Relaxed structures from a DFT study of randomly placed O atoms on N sites in Mo2N (I41/amd); 3.1 per 100 lattice sites, or 9% of the N sites

They can include metastable forms, forms that only their symmetry keeps from distorting, and reference structures, such as a clean host or a free molecule. Many lattices were held, and may come from another functional. Learned potentials proposed many of the starting structures, and made any amorphous part.

A periodic cell (128 Mo, 58 N and 6 O atoms), relaxed in PBEsol with the lattice free:
192
Lattice="-6.3085 -10.4536 -4.093 10.48 -6.2702 -4.0423 2.1319 -6.2705 12.2262" pbc="T T T"
N 4.161 -16.724 -8.061
N 4.165 -14.627 -6.209
Mo 2.07 -14.628 -6.079
Mo 4.199 -16.716 -5.951
Mo 4.176 -12.544 -5.904
Mo -2.15 -12.54 -4.325
Mo 2.07 -12.545 -4.278
Mo 6.266 -12.543 -4.235
Mo 6.263 -8.366 -4.226
Mo -0.01 -14.626 -4.08
Mo 4.185 -14.629 -4.085
Mo -4.212 -10.455 -4.134
Mo -0.005 -10.476 -4.074
Mo 4.182 -10.463 -4.089
Mo 8.381 -10.444 -4.073
N 2.087 -14.621 -3.958
N 6.287 -14.633 -3.985
N -2.118 -10.46 -3.982
N 6.277 -10.449 -3.967
N 2.086 -10.469 -3.949
O -2.136 -12.537 -2.23
O 2.059 -12.546 -2.16
N 2.097 -16.719 -2.121
N 6.292 -16.722 -2.131
N 6.267 -12.538 -2.141
N -2.111 -8.362 -2.148
N 2.094 -8.371 -2.091
N 6.284 -8.357 -2.121
Mo -4.222 -8.348 -2.058
N 2.085 -4.186 -2.118
N 6.28 -4.185 -2.103
Mo 4.203 -16.715 -1.99
Mo -4.278 -12.549 -2.042
Mo -0.053 -12.535 -2.033
Mo 4.223 -12.546 -2.006
Mo 8.319 -12.534 -2.024
Mo -0.017 -8.377 -1.996
Mo 4.198 -8.359 -1.972
Mo 8.373 -8.357 -2.004
Mo 4.183 -4.193 -1.987
Mo 2.119 -14.668 -1.859
Mo 6.3 -14.64 -1.872
Mo -2.052 -10.416 -1.88
Mo 6.309 -10.44 -1.857
Mo 2.117 -10.419 -1.849
Mo -2.076 -6.274 -1.82
Mo 2.117 -6.274 -1.845
Mo 6.306 -6.268 -1.843
Mo 4.21 -18.807 -0.156
Mo 0.001 -14.635 -0.151
Mo -4.19 -10.454 -0.192
Mo 0.013 -10.449 -0.151
Mo -0.014 -6.266 -0.206
Mo -0.045 -2.091 -0.19
Mo 4.206 -14.63 -0.148
Mo 4.206 -10.453 -0.145
Mo 8.401 -10.449 -0.138
Mo 4.203 -6.265 -0.132
Mo 8.389 -6.267 -0.134
Mo 2.101 -16.744 -0.011
Mo 6.285 -16.746 -0.019
Mo -2.054 -12.562 -0.015
Mo 2.115 -12.543 0.03
Mo 6.302 -12.539 -0.022
Mo -2.085 -8.352 -0.027
Mo 6.302 -8.355 -0.004
Mo 2.111 -8.335 0.023
Mo 10.52 -8.346 -0.014
Mo 2.102 -4.178 -0.002
N 0.007 -16.729 0.105
N 4.197 -16.723 0.124
N -4.168 -12.539 0.067
N 0.028 -12.54 0.09
N 4.213 -12.543 0.112
N 8.406 -12.539 0.091
N 4.211 -8.358 0.137
N 8.413 -8.354 0.107
N 0.01 -8.344 0.12
N 0 -4.183 0.102
N 4.196 -4.16 0.134
N 4.193 -18.813 1.948
N 0.017 -14.634 1.95
N 8.399 -14.629 1.938
N 0.013 -10.445 1.949
O -0.016 -6.264 1.903
N -0.013 -2.091 1.907
Mo 6.29 -18.827 2.009
Mo -2.081 -14.612 1.99
N 4.201 -14.632 1.962
Mo -2.092 -10.455 2.037
N 4.212 -10.452 1.955
N 8.414 -10.447 1.969
N 4.196 -6.262 1.971
Mo 2.112 -18.821 2.075
Mo 2.101 -14.611 2.097
Mo 6.307 -14.609 2.072
Mo 2.117 -10.465 2.083
Mo 10.52 -10.457 2.098
Mo 6.31 -10.449 2.078
Mo 2.13 -6.267 2.071
Mo 6.307 -6.263 2.088
Mo 0.005 -16.725 2.204
Mo 4.195 -16.721 2.224
Mo -4.167 -12.547 2.174
Mo 0.026 -12.544 2.191
Mo 4.198 -12.546 2.219
Mo 8.41 -12.536 2.203
Mo 0.036 -8.395 2.211
Mo 4.215 -8.368 2.231
Mo 8.409 -8.364 2.215
Mo 0.036 -4.151 2.202
Mo 4.239 -4.206 2.226
Mo 6.286 -20.942 3.919
Mo 2.096 -16.723 3.93
Mo 6.299 -16.686 3.913
Mo -2.099 -12.504 3.897
Mo 2.099 -12.537 3.941
Mo 6.307 -12.541 3.929
Mo 10.498 -12.544 3.931
Mo -2.078 -8.355 3.886
Mo 2.112 -8.359 3.92
Mo 6.319 -8.364 3.935
Mo 2.142 -4.17 3.927
Mo -4.251 -14.616 4.048
Mo 8.392 -14.646 4.046
Mo 4.155 -18.818 4.065
Mo 0.06 -14.611 4.067
Mo 4.195 -14.632 4.076
N -2.09 -10.453 4.143
Mo 0.016 -10.487 4.056
Mo 4.207 -10.466 4.068
Mo 8.4 -10.458 4.081
Mo 0.034 -6.266 4.081
Mo 4.21 -6.263 4.082
N 2.107 -18.816 4.187
O 6.325 -18.808 4.201
O -2.093 -14.634 4.173
N 2.106 -14.632 4.215
N 6.298 -14.635 4.184
N 2.11 -10.454 4.193
N 6.305 -10.457 4.191
N 10.49 -10.45 4.217
N 2.122 -6.27 4.186
N -2.099 -16.712 5.975
N 2.103 -16.72 6.037
N 6.3 -16.734 6.014
N -2.104 -12.556 5.996
N 6.295 -12.55 6.035
N 10.491 -12.546 6.027
N 2.113 -8.365 6.012
N 6.315 -8.366 6.04
N 2.128 -4.18 6.026
Mo -0.001 -16.714 6.116
Mo 8.398 -16.731 6.141
Mo -0.026 -12.556 6.114
N 2.087 -12.547 6.056
Mo 4.212 -8.379 6.133
Mo 0.016 -8.337 6.115
Mo 4.205 -16.717 6.153
Mo 4.192 -12.554 6.167
Mo 8.401 -12.54 6.163
Mo -2.096 -10.453 6.242
Mo 2.105 -18.813 6.28
Mo -2.113 -14.635 6.299
Mo 2.112 -14.631 6.314
Mo 6.295 -14.638 6.29
Mo 10.497 -14.638 6.288
Mo 2.104 -10.46 6.292
Mo 6.312 -10.457 6.293
Mo 10.487 -10.451 6.314
Mo 2.123 -6.271 6.278
Mo -0.053 -14.672 7.984
Mo 4.196 -14.645 8.021
Mo 8.396 -10.46 8.017
Mo -0.017 -10.422 7.971
Mo 4.197 -10.449 8.005
Mo 4.216 -6.303 7.977
Mo 6.318 -12.551 8.145
Mo 10.496 -12.552 8.136
Mo -2.042 -12.538 8.127
Mo 2.116 -8.358 8.116
Mo 6.321 -8.358 8.149
Mo 2.195 -12.537 8.166
N 0.012 -8.37 8.226
N 4.217 -8.357 8.237
O 0.042 -12.544 8.311
N 4.236 -12.548 8.288
N 8.407 -12.546 8.279
N 0.017 -10.469 10.07
Mo 2.112 -10.451 10.204
Mo 2.114 -6.277 10.184
Mo 4.223 -8.364 10.331

A periodic cell (128 Mo, 58 N and 6 O atoms), relaxed in PBEsol with the lattice free:
192
Lattice="-8.3697 4.193 -8.1262 8.3695 4.1928 -8.1255 0 -12.5979 -8.1352" pbc="T T T"
Mo 0.014 -4.192 -22.375
N -0.002 -2.101 -22.254
Mo -2.113 -4.183 -20.314
Mo 2.107 -4.2 -20.323
Mo -4.19 -6.288 -20.155
Mo 0.008 -6.318 -20.17
Mo 0.001 -2.092 -20.157
Mo -0.002 2.086 -20.155
Mo 4.186 -6.309 -20.119
Mo 0.003 -4.189 -18.463
Mo 4.185 -4.201 -18.456
Mo -4.192 -4.199 -18.44
Mo 0.034 -0.009 -18.443
Mo 0.009 4.181 -18.437
Mo -2.08 -6.335 -18.309
Mo 2.094 -6.319 -18.308
Mo -2.092 -2.156 -18.319
Mo 2.082 -2.111 -18.308
N -2.093 -4.219 -18.21
N 2.09 -4.214 -18.223
O -2.098 -0.013 -18.159
N 2.088 -0.001 -18.211
N -0.005 -4.209 -16.37
N 4.185 -4.192 -16.363
Mo -0.005 -6.259 -16.262
Mo 4.187 -6.243 -16.275
N -4.186 -4.211 -16.336
Mo -4.18 -2.096 -16.253
Mo -0.02 -2.103 -16.268
N -0.015 -0.006 -16.343
N 0.001 4.187 -16.33
Mo -4.179 -6.319 -16.223
Mo 4.194 -2.099 -16.24
Mo -0.015 2.085 -16.226
Mo -0.02 6.283 -16.236
Mo -6.276 -8.413 -16.09
Mo -2.135 -8.431 -16.103
Mo 2.09 -8.427 -16.09
Mo 6.314 -8.397 -16.109
Mo -6.275 -4.199 -16.121
Mo -2.103 -4.229 -16.11
Mo 2.089 -4.207 -16.127
Mo 6.286 -4.2 -16.118
Mo 2.09 -0.012 -16.107
Mo -2.086 4.192 -16.062
Mo 2.093 4.199 -16.07
Mo -2.094 0.013 -16.036
Mo 2.091 -2.113 -14.468
Mo -6.283 -6.293 -14.393
Mo -2.086 -6.309 -14.396
Mo 2.094 -6.329 -14.427
Mo 6.274 -6.293 -14.41
Mo -6.278 -2.126 -14.406
Mo -2.089 -2.126 -14.397
Mo 6.274 -2.109 -14.381
Mo -2.098 2.083 -14.366
Mo 2.085 2.105 -14.362
Mo -2.091 6.319 -14.38
Mo 2.057 6.292 -14.38
Mo 0 -4.219 -14.262
Mo 4.196 -4.212 -14.258
Mo -4.179 -0.015 -14.253
Mo -0.012 -8.396 -14.206
Mo 4.197 -8.402 -14.188
Mo -4.203 -8.339 -14.225
N 4.184 -6.304 -14.157
Mo -4.189 -4.205 -14.232
N 0.014 -2.118 -14.154
Mo 0.001 -0.012 -14.228
Mo 4.178 -0.014 -14.223
Mo -0.005 4.186 -14.219
N -4.185 -6.298 -14.111
N 0.002 -6.308 -14.144
N -4.186 -2.11 -14.145
N 4.17 -2.113 -14.129
N -4.182 2.094 -14.147
N -0.006 2.088 -14.12
N 4.185 2.085 -14.108
N 0.004 6.299 -14.132
O 2.095 -2.117 -12.356
N -6.278 -6.293 -12.291
N -2.093 -6.301 -12.299
N 2.091 -6.303 -12.332
N 6.277 -6.297 -12.313
N -6.28 -2.1 -12.305
N -2.086 -2.114 -12.301
N 6.275 -2.112 -12.272
N 2.093 2.086 -12.258
N -2.09 6.318 -12.285
N 2.103 6.296 -12.286
Mo -2.083 -8.399 -12.197
Mo 2.084 -8.393 -12.21
Mo 2.075 -4.263 -12.201
Mo -6.261 -4.198 -12.19
Mo -2.094 -4.215 -12.185
Mo 6.277 -4.218 -12.205
Mo -2.088 -0.063 -12.192
Mo -6.275 -0.019 -12.151
Mo 2.09 0.022 -12.167
O -2.089 2.107 -12.219
Mo 2.103 4.205 -12.167
Mo -2.108 4.27 -12.184
Mo 4.187 -6.311 -12.051
Mo -0.026 -2.108 -12.05
Mo 6.274 -0.014 -12.148
Mo -0.002 -10.476 -12.041
Mo -4.186 -6.268 -12.019
Mo -0.005 -6.305 -12.041
Mo -4.191 -2.112 -12.045
Mo 4.225 -2.117 -12.032
Mo -4.224 2.095 -12.039
Mo 0.037 2.072 -12.025
Mo 4.192 2.076 -12.016
Mo 0.003 4.177 -10.369
Mo 0.001 -8.397 -10.323
Mo -4.184 -4.194 -10.308
Mo 0.001 -4.193 -10.329
Mo 4.146 -4.194 -10.339
Mo -4.185 0.008 -10.329
Mo -0.003 -0.03 -10.344
Mo 4.182 -0.048 -10.317
Mo -4.181 4.162 -10.307
Mo 4.182 4.198 -10.346
Mo -2.103 -10.5 -10.184
Mo 2.09 -10.514 -10.189
Mo -2.092 -6.295 -10.193
Mo 2.1 -6.294 -10.216
Mo -6.283 -2.091 -10.196
Mo -2.105 -2.095 -10.193
Mo 2.098 -2.096 -10.165
Mo 6.293 -2.051 -10.152
N -2.092 -8.395 -10.092
N 2.091 -8.402 -10.105
N -2.09 -4.196 -10.072
N 2.094 -4.201 -10.084
N -2.095 -0.013 -10.072
Mo -6.275 2.094 -10.149
Mo -2.104 2.081 -10.054
Mo 2.112 2.071 -10.149
Mo 6.271 2.088 -10.135
N -2.081 4.177 -10.065
N 6.267 4.19 -10.066
N -6.274 -0.005 -10.043
N 2.09 -0.017 -10.047
N 6.28 -0.007 -10.033
N -6.278 4.189 -10.043
N 2.091 4.176 -10.049
N 0.003 -8.389 -8.224
N -4.184 -4.191 -8.203
N 0.004 -4.198 -8.231
N 4.195 -4.203 -8.244
N -4.187 -0.011 -8.226
N 0.002 -0.024 -8.247
N 4.184 -0.017 -8.217
Mo -4.153 2.076 -8.16
N -4.184 4.185 -8.204
O 0.011 4.18 -8.248
O 4.171 4.191 -8.222
Mo -0.002 -10.491 -8.108
Mo 0.003 -6.287 -8.107
Mo -4.183 -2.094 -8.087
Mo 0.019 -2.112 -8.116
Mo 4.183 -2.118 -8.131
Mo 0.003 2.018 -8.127
Mo 4.181 2.027 -8.104
Mo -2.093 -4.189 -7.963
Mo 2.095 -4.184 -7.973
Mo -2.099 -0.005 -7.966
Mo 2.093 -0.015 -7.946
Mo -2.055 2.085 -6.26
Mo -2.083 -2.113 -6.226
Mo 2.097 -2.11 -6.228
Mo 2.092 2.112 -6.247
Mo -0.012 -8.392 -6.118
Mo -0.004 -4.209 -6.124
Mo -4.182 -0.056 -6.103
Mo -0.01 0 -6.133
Mo 4.199 0.017 -6.103
N -0.004 -6.298 -6.001
N 0.001 -2.105 -6.009
O -4.183 2.099 -5.981
N -0.003 2.093 -6.012
N 4.186 2.102 -5.989
N -2.102 2.1 -4.164
N 2.09 2.103 -4.156
N -2.09 -2.103 -4.117
N 2.092 -2.098 -4.125
Mo -2.096 0.006 -4.048
Mo 2.096 0.013 -4.022
Mo -0.001 -2.103 -3.902
Mo -0.004 -0.015 -2.19
N -0.004 0.007 -0.094

A periodic cell (128 Mo, 58 N and 6 O atoms), relaxed in PBEsol with the lattice free:
192
Lattice="-8.3982 8.371 0.0006 2.1061 2.0967 -12.1736 -10.5025 -10.4694 -4.0521" pbc="T T T"
N -8.403 -8.378 -16.126
N -12.599 -4.187 -16.137
N -8.407 -6.284 -14.275
N -12.602 -2.093 -14.278
N -8.404 -2.094 -14.275
N -12.596 2.087 -14.302
Mo -10.508 -6.273 -14.182
Mo -6.295 -6.279 -14.189
Mo -14.704 -2.079 -14.186
Mo -10.5 -2.087 -14.161
Mo -6.295 -2.088 -14.178
Mo -10.495 2.092 -14.186
Mo -4.202 -4.187 -14.067
Mo -8.415 -8.373 -14.032
Mo -12.604 -4.18 -14.04
Mo -8.421 -4.189 -14.042
Mo -12.602 -0.004 -14.033
Mo -8.398 -0.001 -14.027
Mo -10.514 -4.188 -12.363
Mo -6.277 -4.186 -12.351
Mo -2.088 0.002 -12.356
Mo -6.291 4.19 -12.357
Mo -14.701 0.001 -12.34
Mo -10.51 -0.005 -12.315
Mo -6.292 0.002 -12.326
Mo -10.523 4.184 -12.336
Mo -2.08 4.19 -12.336
Mo -6.296 8.371 -12.333
Mo -8.385 -6.272 -12.165
Mo -12.584 -2.105 -12.169
Mo -8.396 -2.107 -12.17
Mo -4.204 -2.116 -12.195
Mo -12.597 2.113 -12.196
Mo -8.396 2.109 -12.18
Mo -4.198 2.119 -12.184
Mo 0.001 2.08 -12.191
Mo -8.396 6.278 -12.179
Mo -4.205 6.256 -12.175
N -10.49 -6.276 -12.058
N -14.691 -2.103 -12.071
N -6.299 -2.093 -12.071
N -2.1 -2.092 -12.103
N -14.691 2.091 -12.08
N -10.495 2.087 -12.081
N -6.298 2.103 -12.069
N -2.094 2.095 -12.087
N -6.299 6.273 -12.053
N -10.491 -2.113 -12.045
N -6.291 -4.183 -10.252
N -2.096 0.003 -10.264
Mo -12.655 -4.207 -10.156
O -10.486 -4.186 -10.229
Mo -4.196 -4.186 -10.228
N -14.696 -0.005 -10.247
N -10.493 -0.01 -10.214
N -6.299 0.005 -10.221
Mo -4.179 0.01 -10.151
N -10.505 4.182 -10.236
O -6.303 4.19 -10.222
Mo -4.134 4.187 -10.214
N -2.092 4.191 -10.237
N -6.309 8.372 -10.234
Mo -8.327 -4.196 -10.112
Mo -16.785 -0.003 -10.108
Mo -12.602 -0.033 -10.144
Mo -8.395 -0.008 -10.082
Mo -0.01 0.005 -10.149
Mo -8.464 4.18 -10.131
Mo -10.475 -6.32 -9.963
Mo -6.301 -6.28 -9.985
Mo -14.672 -2.096 -9.974
Mo -10.484 -2.062 -9.955
Mo -6.291 -2.085 -9.977
Mo -10.484 2.085 -9.986
Mo -6.3 2.061 -9.974
Mo -2.094 2.094 -9.994
Mo -10.492 6.28 -10.001
Mo -6.327 6.321 -9.966
Mo -12.581 -6.283 -8.274
Mo -8.383 -6.287 -8.257
Mo -16.79 -2.102 -8.253
Mo -12.58 -2.098 -8.28
Mo -4.186 -2.061 -8.305
Mo -12.6 2.057 -8.307
Mo -8.387 2.09 -8.288
Mo -4.188 2.062 -8.319
Mo -0.014 2.13 -8.263
Mo -8.402 6.252 -8.279
Mo -4.229 6.307 -8.318
Mo -14.684 -4.183 -8.154
Mo -8.387 -2.089 -8.245
Mo -10.498 -8.382 -8.094
Mo -6.372 -4.185 -8.126
Mo -14.708 0.01 -8.135
Mo -10.488 0.033 -8.104
Mo -6.312 -0.006 -8.109
Mo -2.121 0.001 -8.148
Mo -10.437 4.174 -8.111
Mo -2.048 4.188 -8.113
Mo -6.243 8.385 -8.118
N -12.59 -4.187 -8.037
Mo -10.499 -4.185 -8.047
N -8.404 -4.186 -7.985
O -4.202 -4.181 -8.043
N -16.793 -0.004 -7.996
N -12.597 0.003 -8.038
N -8.393 0.012 -7.966
N -4.185 -0.001 -8.038
N -8.394 4.188 -7.996
Mo -6.343 4.165 -8.021
O -4.202 4.186 -8.025
O -8.383 8.375 -7.95
N -12.6 -6.28 -6.18
N -8.399 -6.278 -6.162
N -16.794 -2.096 -6.157
N -12.6 -2.092 -6.189
N -4.195 -2.103 -6.215
N -12.609 2.106 -6.22
N -4.186 2.101 -6.233
N 0.009 2.088 -6.161
N -8.395 6.292 -6.183
N -4.199 6.27 -6.228
Mo -10.497 -6.263 -6.062
Mo -6.298 -6.265 -6.099
Mo -14.692 -2.098 -6.06
Mo -10.503 -2.111 -6.053
N -8.397 -2.091 -6.145
Mo -6.286 -2.093 -6.073
Mo -10.565 2.117 -6.116
O -8.399 2.091 -6.144
Mo -6.225 2.131 -6.11
Mo -2.101 2.1 -6.101
Mo -10.5 6.271 -6.085
Mo -6.289 6.254 -6.081
Mo -8.414 -8.375 -5.903
Mo -12.596 -4.19 -5.929
Mo -8.429 -4.188 -5.894
Mo -4.198 -4.181 -5.898
Mo -12.598 -0.006 -5.937
Mo -8.406 -0.038 -5.88
Mo -4.211 -0.006 -5.937
Mo -8.373 4.227 -5.898
Mo -4.198 4.187 -5.898
Mo -8.379 8.371 -5.848
Mo -10.509 -8.379 -4.206
Mo -14.705 -4.19 -4.207
Mo -10.512 -4.189 -4.198
Mo -6.276 -4.188 -4.211
Mo -14.693 -0.003 -4.221
Mo -10.493 0.003 -4.212
Mo -6.304 0 -4.215
Mo -2.089 0.002 -4.213
Mo -10.519 4.187 -4.204
Mo -6.274 4.186 -4.203
Mo -12.608 -6.288 -4.073
Mo -8.413 -6.29 -4.056
Mo -16.81 -2.105 -4.054
Mo -12.606 -2.099 -4.081
Mo -4.202 -2.097 -4.097
Mo -12.589 2.087 -4.101
Mo -4.207 2.079 -4.109
Mo -8.391 6.285 -4.065
N -10.509 -6.286 -3.96
N -14.702 -2.097 -3.957
Mo -8.411 -2.108 -4.036
N -6.298 -2.095 -3.965
N -2.098 -2.091 -3.98
N -14.696 2.088 -3.993
N -10.496 2.091 -4.003
Mo -8.4 2.087 -3.968
N -6.294 2.09 -3.992
N -2.103 2.096 -3.994
N -6.282 6.281 -3.968
N -10.511 -2.094 -3.947
N -6.306 -4.188 -2.122
N -10.506 -0.009 -2.113
N -6.299 -0.004 -2.118
N -2.099 0.003 -2.119
N -10.496 4.184 -2.108
N -6.294 4.19 -2.107
Mo -8.398 0.014 -2.007
Mo -4.198 0.008 -2.018
Mo 0.005 0.009 -2.007
Mo -12.597 4.18 -2.038
Mo -8.394 4.167 -1.988
Mo -4.19 4.19 -2.012
Mo -6.314 -2.094 -1.87
Mo -2.101 -2.094 -1.884
Mo -10.481 2.088 -1.901
Mo -6.324 2.093 -1.888
Mo -2.085 2.095 -1.889
Mo -6.298 6.279 -1.865
